Relaxed structures from a DFT study of atomic O adsorbed on Ru(10-15) precovered with 14.8 O per nm²

They can include metastable forms and reference structures, such as a clean host or a free molecule. Learned potentials proposed many of the starting structures, and made any amorphous part.

A slab (O21Ru80), relaxed in rev-vdW-DF2 with the first 40 atoms held:
101
Lattice="12.5651 0 0 -1.1695 10.7792 0 0 0 22.5" pbc="T T F"
Ru 6.883 0.747 6
Ru 6.591 3.442 6
Ru 6.299 6.136 6
Ru 6.006 8.831 6
Ru 0.308 0.034 6.134
Ru 0.016 2.728 6.134
Ru -0.276 5.423 6.134
Ru -0.569 8.118 6.134
Ru 4.544 1.856 6.804
Ru 4.252 4.551 6.804
Ru 3.96 7.246 6.804
Ru 3.667 9.941 6.804
Ru 10.535 1.143 6.937
Ru 10.242 3.838 6.937
Ru 9.95 6.533 6.937
Ru 9.657 9.227 6.937
Ru 2.498 0.271 7.607
Ru 2.205 2.966 7.607
Ru 1.913 5.661 7.607
Ru 1.621 8.355 7.607
Ru 8.196 2.252 7.741
Ru 7.903 4.947 7.741
Ru 7.611 7.642 7.741
Ru 7.318 10.337 7.741
Ru 0.159 1.381 8.411
Ru -0.134 4.075 8.411
Ru -0.426 6.77 8.411
Ru -0.718 9.465 8.411
Ru 6.149 0.667 8.544
Ru 5.857 3.362 8.544
Ru 5.564 6.057 8.544
Ru 5.272 8.752 8.544
Ru 10.385 2.49 9.214
Ru 10.092 5.185 9.214
Ru 9.8 7.88 9.214
Ru 9.508 10.574 9.214
Ru 3.81 1.777 9.348
Ru 3.518 4.471 9.348
Ru 3.225 7.166 9.348
Ru 2.933 9.861 9.348
Ru 8.361 0.901 10.006
Ru 8.059 3.602 9.998
Ru 7.796 6.285 10.029
Ru 7.463 8.989 9.977
Ru 1.746 0.182 10.13
Ru 1.459 2.906 10.126
Ru 1.171 5.579 10.111
Ru 0.868 8.269 10.134
Ru 5.994 1.992 10.78
Ru 5.681 4.727 10.791
Ru 5.415 7.37 10.773
Ru 5.081 10.112 10.789
Ru 11.995 1.285 10.94
Ru 11.721 4.008 10.909
Ru 11.136 9.409 10.944
Ru 11.369 6.687 10.95
Ru 4.042 0.529 11.597
Ru 3.79 3.075 11.613
Ru 3.466 5.905 11.597
Ru 3.203 8.434 11.61
Ru 9.392 5.154 11.737
Ru 9.065 7.76 11.722
Ru 9.658 2.337 11.772
Ru 8.76 10.546 11.764
Ru 7.575 0.827 12.545
Ru 1.166 4.204 12.488
Ru 0.851 6.962 12.482
Ru 1.483 1.516 12.573
Ru 7.285 3.517 12.578
Ru 7.054 6.218 12.565
Ru 6.686 8.895 12.561
Ru 0.515 9.601 12.668
O 2.537 9.814 12.92
O 3.124 4.461 12.964
O 3.448 1.744 13.107
O 9.164 3.74 13.086
O 2.796 7.085 13.099
O 8.561 9.081 13.09
Ru 11.903 2.687 13.196
Ru 12.091 0.108 13.329
Ru 11.518 5.381 13.291
Ru 11.229 7.912 13.256
O 10.296 1.066 13.4
Ru 5.038 4.637 13.636
Ru 4.431 10.023 13.638
Ru 5.36 1.939 13.708
Ru 4.741 7.319 13.667
O 7.293 2.132 14.015
O 1.132 2.94 14.017
O 6.967 4.868 14.004
O 6.672 7.522 14.004
O 6.359 10.247 13.987
O 1.353 0.182 14.074
O 0.531 8.146 14.052
O 10.511 9.38 14.359
O 11.23 3.906 14.493
O 10.804 6.555 14.578
O 4.252 8.645 14.941
O 5.164 0.537 14.975
O 4.887 3.272 14.968
O 4.575 5.933 14.959

A slab (O21Ru80), relaxed in rev-vdW-DF2 with the first 40 atoms held:
101
Lattice="12.5651 0 0 -1.1695 10.7792 0 0 0 22.5" pbc="T T F"
Ru 6.883 0.747 6
Ru 6.591 3.442 6
Ru 6.299 6.136 6
Ru 6.006 8.831 6
Ru 0.308 0.034 6.134
Ru 0.016 2.728 6.134
Ru -0.276 5.423 6.134
Ru -0.569 8.118 6.134
Ru 4.544 1.856 6.804
Ru 4.252 4.551 6.804
Ru 3.96 7.246 6.804
Ru 3.667 9.941 6.804
Ru 10.535 1.143 6.937
Ru 10.242 3.838 6.937
Ru 9.95 6.533 6.937
Ru 9.657 9.227 6.937
Ru 2.498 0.271 7.607
Ru 2.205 2.966 7.607
Ru 1.913 5.661 7.607
Ru 1.621 8.355 7.607
Ru 8.196 2.252 7.741
Ru 7.903 4.947 7.741
Ru 7.611 7.642 7.741
Ru 7.318 10.337 7.741
Ru 0.159 1.381 8.411
Ru -0.134 4.075 8.411
Ru -0.426 6.77 8.411
Ru -0.718 9.465 8.411
Ru 6.149 0.667 8.544
Ru 5.857 3.362 8.544
Ru 5.564 6.057 8.544
Ru 5.272 8.752 8.544
Ru 10.385 2.49 9.214
Ru 10.092 5.185 9.214
Ru 9.8 7.88 9.214
Ru 9.508 10.574 9.214
Ru 3.81 1.777 9.348
Ru 3.518 4.471 9.348
Ru 3.225 7.166 9.348
Ru 2.933 9.861 9.348
Ru 8.361 0.922 10.019
Ru 8.07 3.601 10.012
Ru 7.785 6.292 10.01
Ru 7.472 8.981 10.005
Ru 1.742 0.177 10.139
Ru 1.455 2.889 10.117
Ru 1.165 5.576 10.118
Ru 0.865 8.287 10.141
Ru 5.978 1.996 10.79
Ru 5.653 4.709 10.792
Ru 5.398 7.404 10.788
Ru 5.116 10.11 10.764
Ru 11.752 4.004 10.926
Ru 11.118 9.389 10.916
Ru 11.981 1.291 10.963
Ru 11.396 6.698 10.961
Ru 4.082 0.36 11.576
Ru 3.712 3.231 11.588
Ru 3.444 5.708 11.604
Ru 3.198 8.603 11.581
Ru 9.058 7.743 11.739
Ru 8.754 10.543 11.736
Ru 9.663 2.353 11.787
Ru 9.356 5.165 11.777
Ru 1.355 4.237 12.521
Ru 6.964 6.239 12.531
Ru 7.564 0.821 12.565
Ru 1.439 1.507 12.552
Ru 7.247 3.502 12.553
Ru 0.853 6.928 12.552
Ru 6.664 8.915 12.59
Ru 0.506 9.6 12.637
O 3.413 1.74 12.891
O 2.834 7.111 12.899
O 9.121 3.728 13.101
O 8.551 9.108 13.066
O 2.5 9.811 13.055
Ru 11.893 2.669 13.274
Ru 11.605 5.337 13.272
Ru 12.07 0.114 13.36
Ru 11.229 7.873 13.355
O 10.374 1.208 13.463
O 9.804 6.441 13.458
Ru 5.279 1.962 13.614
Ru 4.877 4.614 13.611
Ru 4.708 7.313 13.6
Ru 4.418 10.034 13.681
O 6.781 4.857 13.936
O 7.195 2.151 14.01
O 1.195 2.899 13.978
O 0.91 5.513 13.976
O 6.636 7.512 14.015
O 6.349 10.262 14.023
O 1.337 0.175 14.06
O 0.466 8.204 14.06
O 10.54 9.324 14.371
O 11.168 3.942 14.51
O 4.514 3.245 14.839
O 5.099 0.596 14.939
O 4.311 5.91 14.859
O 4.244 8.608 14.926

A slab (O21Ru80), relaxed in rev-vdW-DF2 with the first 40 atoms held:
101
Lattice="12.5651 0 0 -1.1695 10.7792 0 0 0 22.5" pbc="T T F"
Ru 6.883 0.747 6
Ru 6.591 3.442 6
Ru 6.299 6.136 6
Ru 6.006 8.831 6
Ru 0.308 0.034 6.134
Ru 0.016 2.728 6.134
Ru -0.276 5.423 6.134
Ru -0.569 8.118 6.134
Ru 4.544 1.856 6.804
Ru 4.252 4.551 6.804
Ru 3.96 7.246 6.804
Ru 3.667 9.941 6.804
Ru 10.535 1.143 6.937
Ru 10.242 3.838 6.937
Ru 9.95 6.533 6.937
Ru 9.657 9.227 6.937
Ru 2.498 0.271 7.607
Ru 2.205 2.966 7.607
Ru 1.913 5.661 7.607
Ru 1.621 8.355 7.607
Ru 8.196 2.252 7.741
Ru 7.903 4.947 7.741
Ru 7.611 7.642 7.741
Ru 7.318 10.337 7.741
Ru 0.159 1.381 8.411
Ru -0.134 4.075 8.411
Ru -0.426 6.77 8.411
Ru -0.718 9.465 8.411
Ru 6.149 0.667 8.544
Ru 5.857 3.362 8.544
Ru 5.564 6.057 8.544
Ru 5.272 8.752 8.544
Ru 10.385 2.49 9.214
Ru 10.092 5.185 9.214
Ru 9.8 7.88 9.214
Ru 9.508 10.574 9.214
Ru 3.81 1.777 9.348
Ru 3.518 4.471 9.348
Ru 3.225 7.166 9.348
Ru 2.933 9.861 9.348
Ru 8.36 0.903 10.008
Ru 8.048 3.598 9.985
Ru 7.791 6.295 10.015
Ru 7.467 8.995 9.982
Ru 1.745 0.184 10.119
Ru 1.454 2.892 10.123
Ru 1.161 5.571 10.134
Ru 0.863 8.281 10.129
Ru 5.989 1.976 10.782
Ru 5.672 4.737 10.795
Ru 5.415 7.362 10.771
Ru 5.086 10.121 10.779
Ru 11.989 1.3 10.934
Ru 11.731 3.998 10.941
Ru 11.144 9.394 10.944
Ru 11.382 6.689 10.988
Ru 4.018 0.51 11.593
Ru 3.791 3.051 11.6
Ru 3.445 5.93 11.582
Ru 3.199 8.449 11.591
Ru 9.348 5.141 11.727
Ru 9.081 7.756 11.715
Ru 9.637 2.344 11.772
Ru 8.766 10.548 11.752
Ru 7.587 0.815 12.549
Ru 1.487 1.53 12.546
Ru 7.272 3.512 12.572
Ru 1.12 4.229 12.646
Ru 7.07 6.232 12.573
Ru 0.848 6.913 12.621
Ru 6.686 8.893 12.559
Ru 0.532 9.583 12.646
O 3.139 4.447 12.916
O 2.552 9.792 12.947
O 3.459 1.736 13.111
O 9.139 3.741 13.097
O 2.839 7.164 13.121
O 8.569 9.087 13.073
Ru 12.123 0.046 13.267
Ru 11.849 2.571 13.254
Ru 11.475 5.411 13.298
Ru 11.193 7.938 13.303
O 10.313 1.119 13.422
Ru 4.471 9.999 13.52
Ru 5.026 4.625 13.643
Ru 4.781 7.339 13.562
Ru 5.355 1.947 13.736
O 1.381 0.176 14.041
O 7.29 2.122 14.013
O 1.093 2.82 14.043
O 6.955 4.868 13.995
O 6.697 7.538 14.015
O 6.377 10.227 13.995
O 0.808 5.55 14.079
O 0.508 8.229 14.082
O 11.092 3.843 14.415
O 10.486 9.406 14.404
O 10.583 6.598 14.522
O 5.208 0.393 14.897
O 4.601 6.059 14.89
O 4.853 3.273 14.969

A slab (O21Ru80), relaxed in rev-vdW-DF2 with the first 40 atoms held:
101
Lattice="12.5651 0 0 -1.1695 10.7792 0 0 0 22.5" pbc="T T F"
Ru 6.883 0.747 6
Ru 6.591 3.442 6
Ru 6.299 6.136 6
Ru 6.006 8.831 6
Ru 0.308 0.034 6.134
Ru 0.016 2.728 6.134
Ru -0.276 5.423 6.134
Ru -0.569 8.118 6.134
Ru 4.544 1.856 6.804
Ru 4.252 4.551 6.804
Ru 3.96 7.246 6.804
Ru 3.667 9.941 6.804
Ru 10.535 1.143 6.937
Ru 10.242 3.838 6.937
Ru 9.95 6.533 6.937
Ru 9.657 9.227 6.937
Ru 2.498 0.271 7.607
Ru 2.205 2.966 7.607
Ru 1.913 5.661 7.607
Ru 1.621 8.355 7.607
Ru 8.196 2.252 7.741
Ru 7.903 4.947 7.741
Ru 7.611 7.642 7.741
Ru 7.318 10.337 7.741
Ru 0.159 1.381 8.411
Ru -0.134 4.075 8.411
Ru -0.426 6.77 8.411
Ru -0.718 9.465 8.411
Ru 6.149 0.667 8.544
Ru 5.857 3.362 8.544
Ru 5.564 6.057 8.544
Ru 5.272 8.752 8.544
Ru 10.385 2.49 9.214
Ru 10.092 5.185 9.214
Ru 9.8 7.88 9.214
Ru 9.508 10.574 9.214
Ru 3.81 1.777 9.348
Ru 3.518 4.471 9.348
Ru 3.225 7.166 9.348
Ru 2.933 9.861 9.348
Ru 8.377 0.906 10.012
Ru 8.066 3.598 10.005
Ru 7.778 6.286 10.014
Ru 7.473 9 10.013
Ru 1.748 0.176 10.123
Ru 1.453 2.9 10.122
Ru 1.159 5.57 10.137
Ru 0.872 8.28 10.136
Ru 5.949 2.002 10.79
Ru 5.679 4.721 10.783
Ru 5.411 7.396 10.768
Ru 5.109 10.09 10.784
Ru 11.713 3.996 10.916
Ru 11.127 9.385 10.919
Ru 12.008 1.305 10.964
Ru 11.396 6.69 10.959
Ru 4.006 0.557 11.604
Ru 3.742 3.026 11.588
Ru 3.473 5.92 11.578
Ru 3.214 8.447 11.587
Ru 9.656 2.344 11.77
Ru 9.338 5.153 11.769
Ru 9.061 7.739 11.761
Ru 8.777 10.562 11.768
Ru 7.552 0.789 12.528
Ru 1.611 1.539 12.478
Ru 7.236 3.519 12.544
Ru 1.119 4.217 12.605
Ru 6.973 6.215 12.561
Ru 0.872 6.908 12.568
Ru 6.674 8.892 12.595
Ru 0.547 9.586 12.603
O 3.1 4.417 12.875
O 2.524 9.833 12.889
O 9.113 3.697 13.088
O 2.841 7.127 13.087
O 8.56 9.114 13.08
Ru 12.182 0.054 13.296
Ru 11.902 2.536 13.311
Ru 11.526 5.437 13.306
Ru 11.258 7.946 13.303
O 10.367 1.127 13.429
O 9.731 6.503 13.431
Ru 5.163 1.927 13.61
Ru 4.978 4.603 13.607
Ru 4.404 10.031 13.599
Ru 4.745 7.316 13.702
O 7.076 2.1 13.934
O 1.475 0.209 13.989
O 1.183 2.802 13.992
O 6.89 4.826 13.998
O 6.68 7.508 14.035
O 6.328 10.26 14.011
O 0.791 5.541 14.053
O 0.502 8.226 14.054
O 11.133 3.916 14.389
O 10.553 9.343 14.402
O 4.489 3.181 14.826
O 4.877 0.538 14.855
O 4.537 5.893 14.947
O 4.258 8.675 14.938

A slab (O21Ru80), relaxed in rev-vdW-DF2 with the first 40 atoms held:
101
Lattice="12.5651 0 0 -1.1695 10.7792 0 0 0 22.5" pbc="T T F"
Ru 6.883 0.747 6
Ru 6.591 3.442 6
Ru 6.299 6.136 6
Ru 6.006 8.831 6
Ru 0.308 0.034 6.134
Ru 0.016 2.728 6.134
Ru -0.276 5.423 6.134
Ru -0.569 8.118 6.134
Ru 4.544 1.856 6.804
Ru 4.252 4.551 6.804
Ru 3.96 7.246 6.804
Ru 3.667 9.941 6.804
Ru 10.535 1.143 6.937
Ru 10.242 3.838 6.937
Ru 9.95 6.533 6.937
Ru 9.657 9.227 6.937
Ru 2.498 0.271 7.607
Ru 2.205 2.966 7.607
Ru 1.913 5.661 7.607
Ru 1.621 8.355 7.607
Ru 8.196 2.252 7.741
Ru 7.903 4.947 7.741
Ru 7.611 7.642 7.741
Ru 7.318 10.337 7.741
Ru 0.159 1.381 8.411
Ru -0.134 4.075 8.411
Ru -0.426 6.77 8.411
Ru -0.718 9.465 8.411
Ru 6.149 0.667 8.544
Ru 5.857 3.362 8.544
Ru 5.564 6.057 8.544
Ru 5.272 8.752 8.544
Ru 10.385 2.49 9.214
Ru 10.092 5.185 9.214
Ru 9.8 7.88 9.214
Ru 9.508 10.574 9.214
Ru 3.81 1.777 9.348
Ru 3.518 4.471 9.348
Ru 3.225 7.166 9.348
Ru 2.933 9.861 9.348
Ru 8.341 0.913 9.988
Ru 8.055 3.597 10.009
Ru 7.767 6.286 10.003
Ru 7.467 8.99 9.997
Ru 1.798 0.202 10.116
Ru 1.478 2.89 10.113
Ru 1.175 5.588 10.128
Ru 0.898 8.259 10.108
Ru 5.977 2.039 10.807
Ru 5.093 10.078 10.803
Ru 11.991 1.29 10.932
Ru 11.7 4.021 10.898
Ru 5.666 4.695 10.858
Ru 11.423 6.65 10.909
Ru 5.367 7.399 10.854
Ru 11.116 9.405 10.933
Ru 3.084 8.51 11.644
Ru 3.976 0.44 11.707
Ru 3.647 3.134 11.663
Ru 3.42 5.822 11.675
Ru 9.741 2.417 11.77
Ru 9.489 5.125 11.789
Ru 9.124 7.825 11.76
Ru 8.821 10.492 11.769
Ru 1.537 1.411 12.396
Ru 1.232 4.253 12.382
Ru 0.955 6.9 12.412
Ru 0.676 9.71 12.371
Ru 7.586 0.825 12.577
Ru 7.363 3.522 12.613
Ru 7.031 6.215 12.586
Ru 6.73 8.918 12.586
O 9.467 1.017 13.159
Ru 11.938 2.557 13.233
O 9.295 3.724 13.207
O 8.969 6.456 13.204
Ru 11.331 8.124 13.184
O 8.608 9.117 13.185
O 2.46 2.932 13.269
O 2.268 5.694 13.286
O 1.913 8.453 13.254
Ru 11.093 10.642 13.284
Ru 5.303 1.912 13.397
Ru 4.408 10.06 13.396
Ru 4.986 4.616 13.542
Ru 4.676 7.345 13.549
O 4.017 0.453 13.751
O 1.55 0.14 13.979
O 7.146 2.135 14.029
O -0.105 4.261 13.959
O 6.854 4.836 14.004
Ru 11.06 5.609 14.045
O 6.544 7.528 13.997
O 6.256 10.226 14.021
O -0.082 6.881 14.203
O 11.607 1.333 14.517
O 10.807 9.211 14.613
O 4.624 3.148 14.691
O 4.019 8.708 14.695
O 4.306 5.919 14.753
O 10.117 5.318 15.394

A slab (O20Ru80), relaxed in rev-vdW-DF2 with the first 40 atoms held:
100
Lattice="12.5651 0 0 -1.1695 10.7792 0 0 0 22.5" pbc="T T F"
Ru 6.883 0.747 6
Ru 6.591 3.442 6
Ru 6.299 6.136 6
Ru 6.006 8.831 6
Ru 0.308 0.034 6.134
Ru 0.016 2.728 6.134
Ru -0.276 5.423 6.134
Ru -0.569 8.118 6.134
Ru 4.544 1.856 6.804
Ru 4.252 4.551 6.804
Ru 3.96 7.246 6.804
Ru 3.667 9.941 6.804
Ru 10.535 1.143 6.937
Ru 10.242 3.838 6.937
Ru 9.95 6.533 6.937
Ru 9.657 9.227 6.937
Ru 2.498 0.271 7.607
Ru 2.205 2.966 7.607
Ru 1.913 5.661 7.607
Ru 1.621 8.355 7.607
Ru 8.196 2.252 7.741
Ru 7.903 4.947 7.741
Ru 7.611 7.642 7.741
Ru 7.318 10.337 7.741
Ru 0.159 1.381 8.411
Ru -0.134 4.075 8.411
Ru -0.426 6.77 8.411
Ru -0.718 9.465 8.411
Ru 6.149 0.667 8.544
Ru 5.857 3.362 8.544
Ru 5.564 6.057 8.544
Ru 5.272 8.752 8.544
Ru 10.385 2.49 9.214
Ru 10.092 5.185 9.214
Ru 9.8 7.88 9.214
Ru 9.508 10.574 9.214
Ru 3.81 1.777 9.348
Ru 3.518 4.471 9.348
Ru 3.225 7.166 9.348
Ru 2.933 9.861 9.348
Ru 8.355 0.919 10.021
Ru 8.069 3.601 10.014
Ru 7.787 6.29 10.006
Ru 7.469 8.982 10.01
Ru 1.747 0.177 10.14
Ru 1.46 2.89 10.116
Ru 1.168 5.578 10.115
Ru 0.872 8.287 10.127
Ru 5.975 1.996 10.799
Ru 5.66 4.713 10.777
Ru 5.406 7.403 10.777
Ru 5.11 10.098 10.775
Ru 11.753 4.006 10.923
Ru 11.123 9.388 10.918
Ru 11.98 1.29 10.959
Ru 11.401 6.697 10.956
Ru 4.08 0.337 11.585
Ru 3.708 3.232 11.568
Ru 3.446 5.707 11.642
Ru 3.171 8.574 11.599
Ru 9.072 7.744 11.735
Ru 8.751 10.55 11.738
Ru 9.652 2.348 11.784
Ru 9.37 5.157 11.772
Ru 1.442 1.508 12.548
Ru 1.347 4.227 12.515
Ru 6.993 6.245 12.516
Ru 0.88 6.923 12.546
Ru 7.558 0.815 12.577
Ru 7.243 3.505 12.565
Ru 6.67 8.898 12.61
Ru 0.535 9.603 12.631
O 3.419 1.737 12.876
O 2.856 7.073 12.991
O 9.114 3.721 13.098
O 8.556 9.115 13.06
O 2.533 9.806 13.089
Ru 11.892 2.665 13.264
Ru 11.606 5.342 13.266
Ru 11.247 7.878 13.338
Ru 12.079 0.108 13.35
O 10.377 1.188 13.457
O 9.814 6.445 13.453
Ru 4.762 7.287 13.485
Ru 4.875 4.63 13.552
Ru 5.256 1.987 13.658
Ru 4.428 10.08 13.736
O 6.759 4.887 13.927
O 7.18 2.158 14.024
O 1.193 2.895 13.977
O 0.908 5.509 13.973
O 6.673 7.483 14.019
O 6.368 10.267 14.042
O 1.345 0.173 14.054
O 0.481 8.202 14.052
O 10.551 9.317 14.365
O 11.159 3.941 14.496
O 4.307 3.418 14.743
O 4.335 8.487 14.844
O 5.105 0.627 14.976
